Relaxed structures from a DFT study of aniline adsorbed on α-cristobalite SiO2(101) with 4.9 single silanols per nm²

They can include metastable forms and reference structures, such as a clean host or a free molecule. Learned potentials proposed many of the starting structures, and made any amorphous part.

A slab (C6H23NO64Si32), relaxed in r2SCAN+rVV10 with the first 40 atoms held:
126
Lattice="12.8567 0 0 -2.0524 12.6918 0 0 0 29" pbc="T T F"
H 7.08 2.814 5
H 3.353 5.987 5
H -0.375 9.16 5
H 8.755 12.333 5
H 1.73 0.184 5.474
H 10.859 3.357 5.474
H 7.132 6.53 5.474
H 3.405 9.703 5.474
O 5.86 1.102 6.332
O 2.133 4.275 6.332
O 11.262 7.448 6.332
O 7.535 10.621 6.332
Si 6.589 2.542 6.355
Si 2.862 5.715 6.355
Si -0.866 8.888 6.355
Si 8.264 12.061 6.355
Si 2.254 0.294 6.843
O 9.267 0.518 6.773
Si 11.383 3.467 6.843
O 5.539 3.691 6.773
Si 7.656 6.64 6.843
O 1.812 6.864 6.773
Si 3.929 9.813 6.843
O 10.941 10.037 6.773
O 0 2.816 6.898
O 9.129 5.989 6.898
O 5.402 9.162 6.898
O 1.675 12.335 6.898
Si 5.232 0.017 7.345
O 2.383 1.84 7.29
Si 1.505 3.19 7.345
O 11.512 5.013 7.29
Si 10.634 6.363 7.345
O 7.785 8.186 7.29
Si 6.907 9.536 7.345
O 4.058 11.358 7.29
O 7.806 2.577 7.414
O 4.078 5.75 7.414
O 0.351 8.923 7.414
O 9.48 12.096 7.414
Si 9.108 1.721 7.85
O 10.408 2.678 7.862
Si 5.377 4.889 7.851
O 6.678 5.847 7.864
Si 1.652 8.068 7.855
O 2.955 9.021 7.864
Si 10.774 11.237 7.851
O -0.774 12.186 7.866
O 5.274 0.639 8.831
O 1.534 3.829 8.825
O 10.672 7.01 8.82
O 6.889 10.164 8.834
O 8.941 1.153 9.35
O 5.181 4.288 9.338
O 10.525 10.665 9.34
O 1.477 7.517 9.367
O 0.117 2.123 10.231
O 9.175 5.349 10.193
Si 9.98 6.753 10.247
O 1.755 11.67 10.238
Si 4.61 0.388 10.276
Si 0.875 3.554 10.266
O 5.456 8.542 10.325
Si 6.25 9.958 10.302
O 3.583 1.601 10.581
O -0.166 4.743 10.605
O 8.968 7.96 10.582
O 5.259 11.171 10.671
Si 9.414 1.388 10.881
Si 5.658 4.501 10.87
Si 1.919 7.712 10.914
Si 11.042 10.836 10.863
O -0.344 10.191 10.996
O 10.88 0.765 11.144
O 7.137 3.906 11.114
O 9.549 2.961 11.237
O 5.762 6.073 11.213
O 3.387 7.107 11.2
Si 8.677 4.312 11.341
O 2.009 9.268 11.349
Si 1.164 10.647 11.346
O -1.675 12.392 11.274
O 5.742 0.406 11.423
Si 12.435 1.099 11.377
O 2.033 3.584 11.395
O 11.131 6.737 11.385
Si 4.947 7.45 11.41
O 7.446 9.957 11.392
Si 3.354 2.709 11.739
Si -0.401 5.879 11.734
Si 8.743 9.067 11.744
O 8.344 0.657 11.828
O 4.617 3.718 11.831
O 0.863 6.883 11.822
O 10.029 10.044 11.848
Si 5.054 12.307 11.826
O 1.283 11.477 12.741
O -0.172 1.792 12.834
O 8.889 5.03 12.796
O 5.196 8.008 12.923
O 3.021 1.956 13.146
O 8.395 8.309 13.146
H 3.341 1.047 13.219
H 0.742 1.76 13.151
H 9.783 4.962 13.158
O -0.732 5.176 13.168
H 8.669 7.386 13.219
H 6.122 8.164 13.16
H -0.385 4.288 13.314
O 4.989 11.712 13.31
H 1.144 11.024 13.584
H 4.334 11.053 13.618
H 2.102 7.75 14.037
H -0.34 7.611 14.294
H 4.095 8.951 14.433
C 1.567 8.537 14.556
C 0.188 8.466 14.699
N 3.642 9.772 14.821
C 2.275 9.626 15.071
C -0.511 9.467 15.365
H 11.269 9.41 15.465
H 4.169 10.168 15.586
C 1.573 10.627 15.756
C 0.192 10.54 15.901
H 2.113 11.48 16.152
H -0.335 11.327 16.427

A slab (C6H23NO64Si32), relaxed in r2SCAN+rVV10 with the first 40 atoms held:
126
Lattice="12.8567 0 0 -2.0524 12.6918 0 0 0 29" pbc="T T F"
H 7.08 2.814 5
H 3.353 5.987 5
H -0.375 9.16 5
H 8.755 12.333 5
H 1.73 0.184 5.474
H 10.859 3.357 5.474
H 7.132 6.53 5.474
H 3.405 9.703 5.474
O 5.86 1.102 6.332
O 2.133 4.275 6.332
O 11.262 7.448 6.332
O 7.535 10.621 6.332
Si 6.589 2.542 6.355
Si 2.862 5.715 6.355
Si -0.866 8.888 6.355
Si 8.264 12.061 6.355
Si 2.254 0.294 6.843
O 9.267 0.518 6.773
Si 11.383 3.467 6.843
O 5.539 3.691 6.773
Si 7.656 6.64 6.843
O 1.812 6.864 6.773
Si 3.929 9.813 6.843
O 10.941 10.037 6.773
O 0 2.816 6.898
O 9.129 5.989 6.898
O 5.402 9.162 6.898
O 1.675 12.335 6.898
Si 5.232 0.017 7.345
O 2.383 1.84 7.29
Si 1.505 3.19 7.345
O 11.512 5.013 7.29
Si 10.634 6.363 7.345
O 7.785 8.186 7.29
Si 6.907 9.536 7.345
O 4.058 11.358 7.29
O 7.806 2.577 7.414
O 4.078 5.75 7.414
O 0.351 8.923 7.414
O 9.48 12.096 7.414
Si 9.099 1.721 7.847
Si 5.375 4.893 7.847
O 10.411 2.665 7.869
O 6.682 5.842 7.865
Si 1.652 8.065 7.854
O 2.954 9.021 7.862
Si 10.778 11.239 7.859
O -0.772 12.189 7.864
O 5.26 0.645 8.831
O 1.545 3.794 8.84
O 10.689 6.978 8.834
O 6.961 10.175 8.823
O 8.827 1.17 9.341
O 5.144 4.324 9.339
O 1.477 7.495 9.354
O 10.572 10.698 9.37
O 9.31 5.247 10.239
O 5.547 8.43 10.182
O 1.777 11.651 10.244
Si 4.616 0.373 10.282
O 0.162 2.101 10.299
Si 0.93 3.528 10.307
Si 10.07 6.679 10.291
Si 6.304 9.858 10.253
O -0.098 4.725 10.648
O 9.02 7.863 10.63
O 5.249 11.026 10.608
O 3.611 1.573 10.658
Si 5.693 4.495 10.849
O 10.843 0.662 10.93
Si 9.37 1.304 10.854
Si 1.967 7.689 10.888
Si 11.051 10.86 10.911
O 7.161 3.84 10.966
O 3.451 7.089 11.106
O -0.323 10.255 11.095
Si 8.679 4.244 11.342
O 5.832 6.048 11.273
Si 5.002 7.43 11.343
O 2.065 9.252 11.288
O 5.797 0.351 11.392
Si 12.339 1.097 11.371
O 9.482 2.836 11.364
O 2.097 3.541 11.423
O 11.225 6.698 11.417
O 7.457 9.865 11.387
Si 1.218 10.624 11.373
O -1.729 12.404 11.389
Si 5.048 12.159 11.741
O 8.387 0.45 11.827
Si 3.432 2.708 11.807
O 4.689 3.723 11.846
Si -0.298 5.852 11.8
O 0.94 6.894 11.838
Si 8.777 8.999 11.755
O 10.03 10.015 11.845
O 8.803 5.072 12.735
O 12.323 1.855 12.807
O 5.231 8.161 12.789
O 1.359 11.316 12.841
H 6.14 8.123 13.123
H -0.463 4.184 13.248
O -0.458 5.149 13.247
O 8.432 8.276 13.176
H 4.949 10.506 13.239
H 2.25 11.393 13.202
O 4.784 11.457 13.188
O 3.344 2.044 13.279
H 8.76 7.371 13.267
H 2.901 1.194 13.354
H 11.551 1.619 13.38
H 8.532 4.653 13.562
H 9.595 0.369 14.001
H 7.509 1.396 14.062
N 10.144 1.104 14.432
C 7.972 2.22 14.59
H 6.147 3.327 14.753
C 9.336 2.177 14.879
C 7.205 3.308 14.991
H 10.708 0.712 15.176
C 9.924 3.235 15.574
C 7.79 4.359 15.693
H 10.989 3.218 15.777
C 9.152 4.312 15.984
H 7.191 5.204 16.009
H 9.621 5.129 16.518

A slab (C6H23NO64Si32), relaxed in r2SCAN+rVV10 with the first 40 atoms held:
126
Lattice="12.8567 0 0 -2.0524 12.6918 0 0 0 29" pbc="T T F"
H 7.08 2.814 5
H 3.353 5.987 5
H -0.375 9.16 5
H 8.755 12.333 5
H 1.73 0.184 5.474
H 10.859 3.357 5.474
H 7.132 6.53 5.474
H 3.405 9.703 5.474
O 5.86 1.102 6.332
O 2.133 4.275 6.332
O 11.262 7.448 6.332
O 7.535 10.621 6.332
Si 6.589 2.542 6.355
Si 2.862 5.715 6.355
Si -0.866 8.888 6.355
Si 8.264 12.061 6.355
Si 2.254 0.294 6.843
O 9.267 0.518 6.773
Si 11.383 3.467 6.843
O 5.539 3.691 6.773
Si 7.656 6.64 6.843
O 1.812 6.864 6.773
Si 3.929 9.813 6.843
O 10.941 10.037 6.773
O 0 2.816 6.898
O 9.129 5.989 6.898
O 5.402 9.162 6.898
O 1.675 12.335 6.898
Si 5.232 0.017 7.345
O 2.383 1.84 7.29
Si 1.505 3.19 7.345
O 11.512 5.013 7.29
Si 10.634 6.363 7.345
O 7.785 8.186 7.29
Si 6.907 9.536 7.345
O 4.058 11.358 7.29
O 7.806 2.577 7.414
O 4.078 5.75 7.414
O 0.351 8.923 7.414
O 9.48 12.096 7.414
Si 9.107 1.72 7.852
O 10.408 2.677 7.862
Si 5.377 4.889 7.85
O 6.678 5.847 7.864
Si 1.651 8.067 7.854
O 2.955 9.019 7.864
Si 10.776 11.238 7.851
O -0.774 12.188 7.865
O 5.271 0.65 8.825
O 1.537 3.829 8.825
O 10.669 7.004 8.823
O 6.899 10.171 8.83
O 5.179 4.288 9.337
O 10.542 10.667 9.344
O 8.934 1.156 9.355
O 1.463 7.515 9.364
O 0.119 2.125 10.229
O 9.187 5.34 10.209
O 1.773 11.663 10.226
Si 4.608 0.391 10.269
Si 0.878 3.555 10.266
Si 9.986 6.747 10.256
O 5.473 8.536 10.307
Si 6.26 9.955 10.296
O 3.577 1.596 10.586
O -0.16 4.746 10.606
O 8.976 7.955 10.595
O 5.259 11.165 10.657
Si 9.416 1.376 10.887
Si 5.66 4.5 10.868
Si 1.928 7.707 10.905
Si 11.054 10.841 10.869
O -0.33 10.204 11.022
O 10.886 0.76 11.134
O 7.137 3.897 11.105
O 5.772 6.071 11.213
O 3.397 7.088 11.153
O 9.54 2.945 11.259
O 2.023 9.26 11.339
Si 1.189 10.646 11.346
O -1.667 12.398 11.28
O 5.752 0.42 11.406
Si 12.438 1.103 11.375
O 2.035 3.584 11.397
Si 8.675 4.303 11.351
O 11.142 6.734 11.391
Si 4.951 7.448 11.389
O 7.453 9.96 11.386
Si 3.355 2.708 11.743
Si -0.39 5.877 11.741
O 8.361 0.62 11.839
O 4.619 3.717 11.829
O 0.876 6.885 11.83
Si 8.749 9.071 11.75
O 10.036 10.048 11.846
Si 5.049 12.301 11.806
O 1.363 11.475 12.732
O -0.18 1.804 12.83
O 8.868 5.018 12.807
O 5.147 8.018 12.901
H 0.728 1.764 13.163
O 3.021 1.965 13.152
H 9.747 4.936 13.199
O -0.685 5.174 13.181
H 6.049 8.22 13.183
O 8.398 8.332 13.158
H 3.368 1.069 13.253
H -0.387 4.265 13.297
H 8.674 7.413 13.254
O 4.921 11.673 13.286
H 4.109 11.21 13.523
H 1.113 11.068 13.578
H 1.949 6.865 13.907
H 3.54 7.415 14.108
N 2.586 7.438 14.436
H 0.037 8.163 14.582
C 2.116 8.659 14.845
C 0.738 8.923 14.908
H 4.075 9.466 15.231
C 3.008 9.661 15.268
C 0.275 10.135 15.404
H -0.794 10.313 15.452
C 2.534 10.868 15.758
C 1.164 11.121 15.834
H 3.242 11.621 16.085
H 0.797 12.062 16.225

A slab (C6H23NO64Si32), relaxed in r2SCAN+rVV10 with the first 40 atoms held:
126
Lattice="12.8567 0 0 -2.0524 12.6918 0 0 0 29" pbc="T T F"
H 7.08 2.814 5
H 3.353 5.987 5
H -0.375 9.16 5
H 8.755 12.333 5
H 1.73 0.184 5.474
H 10.859 3.357 5.474
H 7.132 6.53 5.474
H 3.405 9.703 5.474
O 5.86 1.102 6.332
O 2.133 4.275 6.332
O 11.262 7.448 6.332
O 7.535 10.621 6.332
Si 6.589 2.542 6.355
Si 2.862 5.715 6.355
Si -0.866 8.888 6.355
Si 8.264 12.061 6.355
Si 2.254 0.294 6.843
O 9.267 0.518 6.773
Si 11.383 3.467 6.843
O 5.539 3.691 6.773
Si 7.656 6.64 6.843
O 1.812 6.864 6.773
Si 3.929 9.813 6.843
O 10.941 10.037 6.773
O 0 2.816 6.898
O 9.129 5.989 6.898
O 5.402 9.162 6.898
O 1.675 12.335 6.898
Si 5.232 0.017 7.345
O 2.383 1.84 7.29
Si 1.505 3.19 7.345
O 11.512 5.013 7.29
Si 10.634 6.363 7.345
O 7.785 8.186 7.29
Si 6.907 9.536 7.345
O 4.058 11.358 7.29
O 7.806 2.577 7.414
O 4.078 5.75 7.414
O 0.351 8.923 7.414
O 9.48 12.096 7.414
Si 9.101 1.72 7.85
Si 5.375 4.893 7.847
O 10.409 2.668 7.867
O 6.681 5.844 7.864
Si 1.652 8.065 7.854
O 2.954 9.021 7.863
Si 10.778 11.239 7.857
O -0.773 12.19 7.865
O 5.259 0.646 8.829
O 1.546 3.812 8.832
O 10.679 6.97 8.839
O 6.951 10.174 8.824
O 8.858 1.162 9.345
O 5.144 4.321 9.337
O 1.472 7.498 9.355
O 10.572 10.697 9.369
O 0.105 2.127 10.229
O 5.53 8.447 10.197
O 1.757 11.652 10.229
Si 4.597 0.376 10.271
Si 0.904 3.541 10.285
O 9.249 5.29 10.27
Si 10.049 6.698 10.296
Si 6.29 9.875 10.258
O 3.584 1.575 10.631
O -0.116 4.742 10.631
O 9.025 7.908 10.623
O 5.242 11.051 10.61
Si 9.366 1.318 10.871
Si 5.674 4.495 10.853
Si 1.954 7.693 10.89
Si 11.046 10.873 10.909
O 10.84 0.679 11.003
O 7.141 3.842 10.991
O 3.437 7.095 11.116
O -0.334 10.261 11.112
Si 12.357 1.119 11.341
O 9.482 2.858 11.346
O 5.814 6.052 11.268
O 2.051 9.257 11.29
O 5.762 0.356 11.395
O 2.061 3.531 11.41
Si 8.659 4.255 11.37
O 11.204 6.706 11.424
Si 4.989 7.436 11.351
O 7.442 9.886 11.393
Si 1.21 10.631 11.369
O -1.718 12.424 11.363
Si 5.026 12.184 11.744
O 8.346 0.493 11.824
Si 3.4 2.702 11.787
O 4.649 3.728 11.833
Si -0.318 5.857 11.794
O 0.922 6.899 11.838
Si 8.768 9.03 11.756
O 10.015 10.055 11.856
O 12.494 1.945 12.735
O 8.786 4.997 12.804
O 5.221 8.156 12.802
O 1.372 11.339 12.831
H 6.13 8.118 13.131
O 3.298 2.01 13.247
H -0.449 4.174 13.226
O -0.483 5.139 13.234
O 8.43 8.297 13.175
H 4.957 10.534 13.248
H 2.271 11.399 13.176
O 4.745 11.474 13.185
H 2.979 1.101 13.269
H 8.761 7.394 13.269
H 12.254 1.509 13.565
H 8.843 4.426 13.607
H 8.532 0.883 14.382
H 8.212 11.838 14.513
C 9.504 1.124 14.796
C 10.484 0.144 14.873
H 7.85 3.056 15.112
N 8.792 3.426 15.121
C 9.771 2.418 15.244
C 11.737 0.438 15.407
H 10.445 12.361 15.477
C 11.031 2.722 15.762
H 8.87 4.138 15.835
C 12.001 1.732 15.852
H 11.251 3.733 16.087
H 0.118 1.979 16.259
